Relaxed structures from a DFT study of Fe on Si's site at the 30° Shockley partial in Si (Fd-3m)

They can include metastable forms and reference structures, such as a clean host or a free molecule. Learned potentials proposed many of the starting structures, and made any amorphous part.

The defect in the dipole's cell (FeSi575, charge -2, net moment 2 μB), relaxed in r2SCAN:
576
Lattice="20.5541 -18.8822 0.9265 19.5229 18.8822 -0.7957 0 0 15.3992" pbc="T T T"
Si 11.989 9.026 -0.313
Si 27.569 9.82 -0.274
Si 16.498 5.887 -0.152
Si 25.382 6.675 -0.175
Si 25.36 9.023 -0.187
Si 14.226 9.818 -0.209
Si 14.244 12.189 -0.199
Si 16.554 3.531 -0.081
Si 23.232 3.529 -0.066
Si 23.174 5.882 -0.125
Si 18.724 6.668 -0.124
Si 18.703 9.025 -0.144
Si 20.927 9.807 -0.139
Si 20.935 12.164 -0.114
Si 16.488 12.961 -0.13
Si 23.155 12.95 -0.138
Si 16.539 15.322 -0.068
Si 23.19 15.306 -0.073
Si 21.024 2.74 -0.041
Si 18.784 16.109 -0.034
Si 12.388 -0.413 0.147
Si 18.936 -0.398 0.089
Si 14.561 0.388 0.078
Si 21.145 0.386 0.071
Si 19.06 -2.752 0.191
Si 12.429 -2.78 0.27
Si 25.758 -2.755 0.281
Si 28.086 -6.672 0.42
Si 10.29 -6.035 0.432
Si 10.288 -3.726 0.436
Si 8.049 -6.729 0.55
Si 30.324 -5.861 0.533
Si 30.326 -3.483 0.487
Si 5.876 -2.773 0.666
Si 32.586 -2.713 0.815
Si 5.954 -0.393 0.842
Si 3.789 0.408 0.928
Si 39.501 -0.401 1.03
Si 37.292 0.397 1.055
Si 32.774 -0.36 1.21
Si 4.061 2.763 1.156
Si 6.331 3.527 1.243
Si 6.376 5.891 1.322
Si 33.092 3.601 1.403
Si 33.121 5.94 1.461
Si 8.626 6.644 1.523
Si 30.88 2.872 1.627
Si 28.697 6.716 1.598
Si 28.685 9.054 1.626
Si 10.876 9.83 1.591
Si 9.19 -0.623 1.719
Si 10.953 2.692 1.682
Si 13.135 5.877 1.683
Si 26.5 5.9 1.742
Si 15.352 9.032 1.728
Si 24.25 9.803 1.746
Si 13.178 3.515 1.766
Si 26.543 3.547 1.796
Si 19.842 5.881 1.81
Si 15.366 6.669 1.756
Si 22.059 6.664 1.8
Si 22.035 9.018 1.784
Si 17.584 9.812 1.776
Si 17.599 12.173 1.797
Si 24.251 12.152 1.77
Si 19.83 12.955 1.818
Si 17.684 2.743 1.867
Si 24.347 2.745 1.865
Si 19.901 3.525 1.874
Si 19.879 15.313 1.883
Si 22.106 16.108 1.872
Si 15.612 -0.401 2.049
Si 22.269 -0.402 2.007
Si 28.804 -0.385 2.011
Si 11.253 0.366 2.044
Si 17.82 0.39 2.014
Si 24.466 0.391 1.986
Si 17.938 -16.121 2.067
Si 20.17 -15.326 2.062
Si 20.228 -12.968 2.141
Si 20.184 -3.538 2.127
Si 15.735 -2.755 2.136
Si 22.401 -2.755 2.139
Si 15.81 -12.164 2.191
Si 22.46 -12.184 2.165
Si 15.818 -9.814 2.223
Si 22.483 -9.824 2.2
Si 18.034 -9.03 2.192
Si 18.018 -6.677 2.185
Si 24.708 -6.683 2.236
Si 13.575 -5.908 2.243
Si 20.235 -5.893 2.18
Si 13.535 -3.554 2.196
Si 26.901 -3.533 2.245
Si 11.386 -9.067 2.339
Si 24.716 -9.045 2.252
Si 26.939 -5.896 2.317
Si 9.172 -2.884 2.327
Si 29.124 -2.713 2.333
Si 30.869 0.614 2.261
Si 29.199 -9.857 2.411
Si 11.377 -6.728 2.367
Si 31.449 -6.674 2.482
Si 6.941 -5.955 2.493
Si 6.961 -3.616 2.541
Si 33.695 -5.904 2.652
Si 33.737 -3.538 2.716
Si 7.255 0.364 2.694
Si 36.004 -2.772 2.799
Si 2.704 -0.404 2.836
Si 0.51 0.399 2.873
Si 36.271 -0.414 2.998
Si 34.104 0.389 3.053
Si 7.477 2.704 3.151
Si 34.186 2.767 3.275
Si 32.023 6.717 3.408
Si 9.75 3.43 3.539
Si 29.788 3.718 3.527
Si 9.752 5.821 3.481
Si 29.782 6.028 3.535
Si 11.991 9.023 3.541
Si 11.989 6.644 3.584
Si 14.229 9.811 3.644
Si 27.578 9.818 3.576
Si 14.322 2.734 3.732
Si 27.65 2.773 3.725
Si 16.493 5.884 3.699
Si 23.18 5.884 3.726
Si 18.72 6.666 3.727
Si 25.389 6.68 3.673
Si 18.701 9.025 3.705
Si 25.365 9.03 3.662
Si 20.926 9.809 3.711
Si 14.251 12.178 3.661
Si 20.938 12.167 3.734
Si 16.492 12.954 3.728
Si 23.161 12.955 3.709
Si 21.028 2.742 3.811
Si 16.547 3.526 3.772
Si 23.235 3.53 3.787
Si 16.545 15.313 3.798
Si 23.208 15.312 3.771
Si 18.785 16.106 3.825
Si 18.964 -0.396 3.939
Si 21.167 0.39 3.93
Si 27.701 0.406 3.911
Si 21.265 -16.117 3.978
Si 16.872 -15.316 4.023
Si 23.51 -15.324 4.013
Si 19.065 -2.75 4.043
Si 25.53 -0.397 3.953
Si 14.455 0.385 3.959
Si 16.91 -12.959 4.097
Si 23.571 -12.965 4.092
Si 19.131 -12.174 4.077
Si 19.144 -9.817 4.113
Si 21.369 -9.035 4.122
Si 21.354 -6.678 4.113
Si 16.907 -5.893 4.111
Si 23.58 -5.899 4.146
Si 16.857 -3.54 4.062
Si 23.531 -3.542 4.086
Si 12.423 -2.775 4.127
Si 25.75 -2.746 4.133
Si 12.239 -0.43 4.053
Si 25.815 -12.191 4.163
Si 12.507 -9.834 4.236
Si 25.843 -9.823 4.19
Si 14.713 -9.03 4.159
Si 14.697 -6.681 4.157
Si 28.084 -9.042 4.308
Si 28.092 -6.663 4.266
Si 10.246 -5.913 4.289
Si 10.23 -3.552 4.3
Si 30.341 -3.452 4.312
Si 8.044 -6.719 4.402
Si 30.33 -5.842 4.365
Si 5.914 -2.792 4.508
Si 32.63 -2.734 4.64
Si 6.123 -0.43 4.63
Si 3.912 0.391 4.731
Si 30.937 0.616 4.721
Si 39.502 -0.407 4.924
Si 32.997 -0.399 4.963
Si 37.317 0.398 4.97
Si 4.076 2.755 4.996
Si 6.342 3.517 5.076
Si 33.133 3.617 5.228
Si 6.383 5.886 5.163
Si 33.137 5.954 5.308
Si 30.932 2.875 5.356
Si 8.63 6.644 5.367
Si 10.873 9.842 5.437
Si 10.925 2.677 5.548
Si 13.126 5.866 5.538
Si 28.691 6.738 5.494
Si 28.684 9.071 5.496
Si 13.162 3.499 5.621
Si 26.543 3.555 5.649
Si 26.497 5.908 5.595
Si 15.36 6.661 5.609
Si 22.06 6.665 5.65
Si 15.351 9.025 5.582
Si 22.034 9.018 5.633
Si 17.585 9.806 5.628
Si 24.248 9.805 5.595
Si 24.245 12.152 5.623
Si 17.688 2.745 5.715
Si 24.349 2.747 5.722
Si 19.903 3.528 5.724
Si 19.843 5.883 5.66
Si 17.604 12.166 5.651
Si 19.835 12.953 5.668
Si 19.887 15.311 5.734
Si 22.116 16.108 5.717
Si 29.008 -0.34 5.759
Si 17.843 0.393 5.847
Si 17.952 -16.115 5.931
Si 20.178 -15.318 5.921
Si 15.645 -0.401 5.861
Si 22.27 -0.398 5.885
Si 24.469 0.395 5.88
Si 20.234 -12.96 5.996
Si 15.824 -12.153 6.038
Si 22.464 -12.174 6.018
Si 18.041 -9.024 6.044
Si 18.02 -6.672 6.039
Si 20.238 -5.889 6.033
Si 13.542 -3.555 6.046
Si 20.187 -3.535 5.981
Si 15.741 -2.754 5.981
Si 22.404 -2.752 5.994
Si 11.098 0.347 5.993
Si 15.824 -9.805 6.075
Si 22.489 -9.814 6.051
Si 24.723 -9.033 6.103
Si 24.721 -6.669 6.085
Si 13.581 -5.907 6.086
Si 26.928 -3.507 6.088
Si 11.388 -9.063 6.166
Si 11.382 -6.727 6.169
Si 26.955 -5.876 6.163
Si 29.162 -2.68 6.166
Si 29.201 -9.856 6.258
Si 31.442 -6.656 6.33
Si 9.145 -2.872 6.305
Si 6.934 -5.957 6.351
Si 6.942 -3.62 6.421
Si 33.693 -5.905 6.506
Si 33.737 -3.541 6.575
Si 2.77 -0.404 6.647
Si 7.089 0.392 6.647
Si 35.998 -2.768 6.656
Si 0.577 0.398 6.705
Si 36.199 -0.403 6.88
Si 34.016 0.426 6.936
Si 9.143 -0.619 6.96
Si 7.446 2.722 7.021
Si 34.166 2.788 7.135
Si 29.854 3.582 7.35
Si 9.745 5.828 7.334
Si 32.031 6.725 7.257
Si 9.733 3.44 7.394
Si 29.826 5.932 7.37
Si 11.983 6.649 7.433
Si 11.988 9.029 7.388
Si 27.567 9.826 7.433
Si 16.498 5.889 7.55
Si 25.381 6.683 7.523
Si 25.359 9.029 7.51
Si 14.228 9.813 7.495
Si 14.249 12.182 7.516
Si 14.334 2.734 7.579
Si 27.671 2.789 7.568
Si 16.553 3.532 7.62
Si 23.233 3.528 7.64
Si 23.175 5.883 7.578
Si 18.723 6.669 7.578
Si 18.702 9.026 7.558
Si 20.927 9.808 7.563
Si 20.934 12.165 7.589
Si 16.493 12.955 7.576
Si 23.154 12.952 7.563
Si 16.548 15.314 7.649
Si 23.189 15.308 7.629
Si 27.903 0.45 7.722
Si 21.026 2.741 7.662
Si 18.792 16.108 7.673
Si 21.281 -16.115 7.829
Si 12.385 -0.413 7.847
Si 18.945 -0.395 7.804
Si 25.686 -0.381 7.781
Si 14.558 0.388 7.779
Si 21.159 0.389 7.799
Si 16.865 -15.314 7.878
Si 23.523 -15.325 7.857
Si 23.578 -12.965 7.939
Si 19.132 -12.171 7.93
Si 16.854 -3.535 7.915
Si 23.553 -3.527 7.934
Si 19.064 -2.749 7.896
Si 16.91 -12.957 7.95
Si 25.822 -12.194 8.009
Si 19.15 -9.814 7.964
Si 25.846 -9.824 8.038
Si 14.711 -9.029 8.011
Si 21.374 -9.029 7.974
Si 14.69 -6.68 8.01
Si 21.365 -6.67 7.963
Si 16.902 -5.889 7.963
Si 23.592 -5.887 7.995
Si 12.428 -2.78 7.971
Si 25.781 -2.735 7.982
Si 12.496 -9.812 8.086
Si 28.093 -6.659 8.116
Si 10.289 -6.033 8.132
Si 10.287 -3.725 8.136
Si 28.085 -9.04 8.156
Si 30.325 -5.828 8.22
Si 30.332 -3.433 8.17
Si 8.048 -6.725 8.252
Si 5.875 -2.774 8.368
Si 32.616 -2.735 8.495
Si 5.948 -0.393 8.545
Si 3.782 0.408 8.633
Si 32.942 -0.405 8.84
Si 39.542 -0.406 8.752
Si 37.351 0.396 8.799
Si 4.059 2.763 8.858
Si 6.33 3.528 8.943
Si 6.375 5.892 9.021
Si 33.122 3.619 9.102
Si 33.138 5.954 9.161
Si 8.625 6.646 9.221
Si 30.918 2.886 9.294
Si 28.707 6.712 9.311
Si 28.69 9.051 9.328
Si 10.872 9.844 9.286
Si 9.187 -0.623 9.416
Si 10.951 2.692 9.381
Si 13.134 5.878 9.383
Si 26.504 5.914 9.434
Si 15.351 9.033 9.434
Si 24.251 9.803 9.447
Si 13.175 3.515 9.466
Si 26.548 3.568 9.49
Si 19.842 5.882 9.511
Si 15.364 6.67 9.459
Si 22.06 6.665 9.502
Si 22.035 9.019 9.484
Si 17.584 9.812 9.479
Si 17.598 12.172 9.506
Si 24.251 12.151 9.47
Si 19.829 12.955 9.522
Si 17.684 2.744 9.568
Si 24.364 2.746 9.564
Si 19.902 3.527 9.575
Si 19.878 15.313 9.592
Si 22.106 16.108 9.578
Si 22.338 -0.391 9.72
Si 28.971 -0.34 9.735
Si 11.249 0.366 9.743
Si 17.816 0.391 9.717
Si 24.567 0.397 9.712
Si 17.951 -16.117 9.782
Si 20.179 -15.321 9.769
Si 20.235 -12.963 9.846
Si 20.199 -3.529 9.828
Si 15.735 -2.755 9.837
Si 22.421 -2.746 9.842
Si 15.609 -0.401 9.751
Si 31.089 0.625 9.775
Si 15.824 -12.152 9.892
Si 22.466 -12.178 9.867
Si 15.827 -9.804 9.924
Si 22.489 -9.817 9.901
Si 18.043 -9.022 9.892
Si 18.026 -6.669 9.885
Si 24.721 -6.672 9.935
Si 13.575 -5.906 9.944
Si 20.245 -5.885 9.88
Si 13.535 -3.553 9.897
Si 26.932 -3.515 9.943
Si 11.388 -9.063 10.042
Si 24.722 -9.037 9.952
Si 26.953 -5.882 10.016
Si 9.171 -2.883 10.027
Si 29.199 -9.854 10.109
Si 11.378 -6.725 10.068
Si 29.158 -2.686 10.051
Si 31.441 -6.655 10.18
Si 6.941 -5.956 10.196
Si 6.961 -3.617 10.243
Si 33.688 -5.892 10.357
Si 33.721 -3.525 10.434
Si 7.253 0.364 10.394
Si 35.996 -2.767 10.503
Si 2.708 -0.405 10.552
Si 0.514 0.397 10.6
Si 36.268 -0.413 10.719
Si 34.087 0.364 10.785
Si 7.477 2.704 10.851
Si 34.165 2.745 10.985
Si 32.026 6.714 11.108
Si 9.749 3.431 11.238
Si 29.832 3.662 11.249
Si 9.752 5.822 11.18
Si 29.802 5.985 11.234
Si 11.988 9.029 11.237
Si 11.987 6.649 11.281
Si 14.224 9.82 11.347
Si 27.583 9.809 11.28
Si 14.32 2.734 11.431
Si 27.66 2.813 11.411
Si 16.493 5.884 11.399
Si 23.184 5.883 11.424
Si 18.719 6.667 11.427
Si 25.394 6.679 11.373
Si 18.702 9.025 11.406
Si 25.367 9.027 11.361
Si 20.926 9.809 11.411
Si 14.239 12.191 11.368
Si 20.939 12.167 11.436
Si 16.483 12.96 11.432
Si 23.163 12.952 11.411
Si 21.035 2.742 11.508
Si 16.546 3.526 11.471
Si 23.243 3.529 11.484
Si 16.53 15.321 11.503
Si 23.211 15.31 11.474
Si 18.773 16.107 11.529
Si 18.973 -0.396 11.632
Si 21.181 0.39 11.618
Si 21.265 -16.117 11.686
Si 16.851 -15.323 11.727
Si 23.51 -15.325 11.716
Si 19.069 -2.749 11.74
Si 25.699 -0.385 11.68
Si 14.449 0.385 11.657
Si 27.906 0.484 11.683
Si 16.906 -12.966 11.801
Si 23.571 -12.966 11.795
Si 19.127 -12.175 11.779
Si 19.146 -9.817 11.814
Si 21.371 -9.031 11.823
Si 21.364 -6.671 11.813
Si 16.909 -5.892 11.81
Si 23.592 -5.888 11.846
Si 16.859 -3.54 11.761
Si 23.558 -3.526 11.787
Si 12.422 -2.776 11.827
Si 25.792 -2.743 11.843
Si 12.235 -0.43 11.751
Si 25.814 -12.192 11.864
Si 12.509 -9.837 11.935
Si 25.841 -9.826 11.89
Si 14.713 -9.031 11.859
Si 14.698 -6.682 11.857
Si 28.08 -9.046 12.008
Si 28.087 -6.669 11.968
Si 10.246 -5.914 11.99
Si 10.229 -3.552 11.999
Si 30.328 -3.462 12.039
Fe 30.448 0.538 12.046
Si 8.047 -6.726 12.103
Si 30.316 -5.844 12.072
Si 5.916 -2.792 12.21
Si 32.578 -2.673 12.327
Si 6.129 -0.43 12.333
Si 3.919 0.39 12.438
Si 32.627 -0.281 12.528
Si 39.473 -0.407 12.644
Si 37.276 0.394 12.698
Si 4.079 2.754 12.697
Si 6.344 3.517 12.777
Si 33.026 3.55 12.92
Si 6.383 5.885 12.863
Si 33.106 5.9 13.004
Si 30.862 2.626 13.068
Si 8.63 6.643 13.067
Si 10.872 9.84 13.137
Si 10.925 2.678 13.247
Si 13.125 5.868 13.235
Si 28.706 6.707 13.193
Si 28.691 9.046 13.195
Si 13.161 3.5 13.32
Si 26.502 5.904 13.296
Si 15.359 6.663 13.308
Si 22.062 6.664 13.346
Si 15.349 9.027 13.28
Si 22.035 9.017 13.332
Si 17.583 9.808 13.327
Si 24.25 9.8 13.296
Si 24.248 12.148 13.324
Si 17.602 12.168 13.349
Si 17.688 2.744 13.412
Si 24.356 2.746 13.418
Si 19.904 3.527 13.42
Si 26.549 3.555 13.351
Si 19.844 5.882 13.357
Si 19.833 12.954 13.367
Si 19.885 15.312 13.431
Si 22.115 16.107 13.416
Si 17.84 0.392 13.535
Si 17.933 -16.119 13.634
Si 20.165 -15.322 13.623
Si 15.642 -0.402 13.555
Si 22.286 -0.401 13.563
Si 24.494 0.391 13.55
Si 20.227 -12.965 13.697
Si 15.795 -12.18 13.736
Si 22.458 -12.179 13.719
Si 18.03 -9.035 13.743
Si 18.017 -6.68 13.737
Si 20.235 -5.894 13.731
Si 13.541 -3.557 13.745
Si 20.188 -3.537 13.677
Si 15.74 -2.756 13.678
Si 22.407 -2.754 13.688
Si 29.161 -0.343 13.688
Si 11.1 0.348 13.693
Si 15.813 -9.825 13.774
Si 22.484 -9.82 13.751
Si 24.717 -9.041 13.803
Si 24.717 -6.678 13.787
Si 13.58 -5.91 13.785
Si 26.933 -3.527 13.803
Si 11.388 -9.07 13.865
Si 11.381 -6.733 13.868
Si 26.949 -5.89 13.866
Si 29.162 -2.705 13.92
Si 29.199 -9.857 13.958
Si 31.436 -6.663 14.029
Si 6.936 -5.959 14.05
Si 9.146 -2.872 14.005
Si 6.945 -3.622 14.121
Si 33.672 -5.873 14.203
Si 33.696 -3.495 14.264
Si 2.769 -0.405 14.348
Si 7.096 0.393 14.347
Si 35.962 -2.752 14.353
Si 0.573 0.396 14.404
Si 36.031 -0.379 14.559
Si 33.772 0.425 14.584
Si 9.148 -0.619 14.661
Si 7.449 2.723 14.721
Si 34.108 2.769 14.823
Si 29.851 3.523 15.031
Si 9.746 5.828 15.034
Si 32.017 6.704 14.951
Si 9.735 3.44 15.095
Si 29.822 5.884 15.08
Si 11.985 6.648 15.133
Si 14.334 2.734 15.277
Si 27.658 2.763 15.273
Si 27.798 0.41 15.424
Si 21.278 -16.118 15.525
Si 25.606 -0.405 15.487
Si 16.821 -15.331 15.573
Si 23.52 -15.327 15.555
Si 16.89 -12.973 15.647
Si 23.576 -12.968 15.637
Si 19.115 -12.183 15.628
Si 16.85 -3.539 15.612
Si 23.535 -3.542 15.634
Si 25.82 -12.199 15.708
Si 19.139 -9.825 15.663
Si 25.843 -9.831 15.738
Si 14.703 -9.039 15.708
Si 21.364 -9.039 15.672
Si 14.686 -6.688 15.708
Si 21.355 -6.681 15.662
Si 16.897 -5.894 15.661
Si 23.58 -5.9 15.694
Si 12.49 -9.83 15.784
Si 28.081 -9.049 15.858
